Relaxed surfaces of Ba3VO5 (I4/mcm)

Miller indices refer to the conventional cell with roughly a = 7.3 Å, c = 11.9 Å. A slab's termination, or an adsorbate's site, needn't be the most stable one. Unless it was free, the lattice is the bulk crystal's, which may come from another functional.

A (111) slab with O2H added as an adsorbate (Ba24HO42V8, net moment 1 μB), relaxed in r2SCAN+U with the first 23 atoms held:
75
Lattice="10.2805 0 0 -5.1402 12.9544 0 0 0 25.2365" pbc="T T F"
V 7.632 1.693 6.84
Ba -0.056 8.144 7.083
O 9.128 2.406 7.23
O 6.285 2.667 7.198
Ba -2.696 11.099 7.227
O 2.162 6.68 7.336
O 7.429 0.18 7.541
O -0.062 10.537 7.652
Ba 0.762 4.241 7.948
Ba 4.401 4.441 7.925
O 5.218 11.3 8.005
O -2.475 8.711 8.161
O 2.724 2.538 8.33
Ba 2.66 10.693 8.31
O -1.186 6.149 8.55
O 6.277 6.01 8.932
V -2.641 7.118 9.006
V 2.544 7.176 9.002
Ba 0.034 0.648 9.127
Ba 4.965 0.932 9.098
O 1.131 8.229 9.445
Ba 7.729 3.788 9.513
O 3.881 8.205 9.556
O -2.397 12.259 9.528
O 2.758 5.591 9.821
Ba 5.802 9.792 10.112
Ba -0.774 9.944 10.143
O 5.209 3.318 10.182
O 0.069 3.659 10.273
O 7.893 1.317 10.593
O -2.599 7.691 10.722
O 1.158 11.639 10.843
Ba 2.602 3.151 10.938
O 3.894 11.631 10.874
Ba -0.076 6.264 11.279
V -2.575 12.634 11.299
V 2.513 12.682 11.334
Ba 5.134 6.219 11.431
O 1.118 0.686 11.656
O 3.991 0.691 11.666
Ba 2.517 9.167 11.889
O -2.768 10.972 11.905
O 7.661 4.593 12.069
Ba 5.797 2.486 12.516
Ba -0.624 2.557 12.569
O 5.074 8.779 12.58
O -0.093 9.072 12.589
O 2.169 6.636 12.89
O 7.365 0.155 13.088
O 4.133 4.374 13.289
Ba -2.627 8.607 13.298
Ba 0.004 11.512 13.443
Ba 5.116 11.68 13.411
O 1.448 3.785 13.612
V 2.553 5.154 13.818
V 7.777 5.191 13.768
O -1.105 6.251 13.773
O 6.42 6.236 14.327
O -2.538 12.246 14.337
O 2.476 9.692 14.404
O 7.483 3.592 14.629
O -0.27 1 14.717
Ba 0.641 8.051 14.832
Ba 4.414 8.263 14.939
Ba 1.994 1.603 15.326
O 5.027 1.752 15.438
O 3.01 5.804 15.436
O -1.224 10.138 15.445
O -3.964 10.201 15.38
Ba 7.775 1.119 15.487
Ba 5.172 4.431 15.686
V -2.569 11.202 15.672
H 4.671 1.033 15.981
O -3.302 12.324 17.008
O -1.829 12.445 16.955
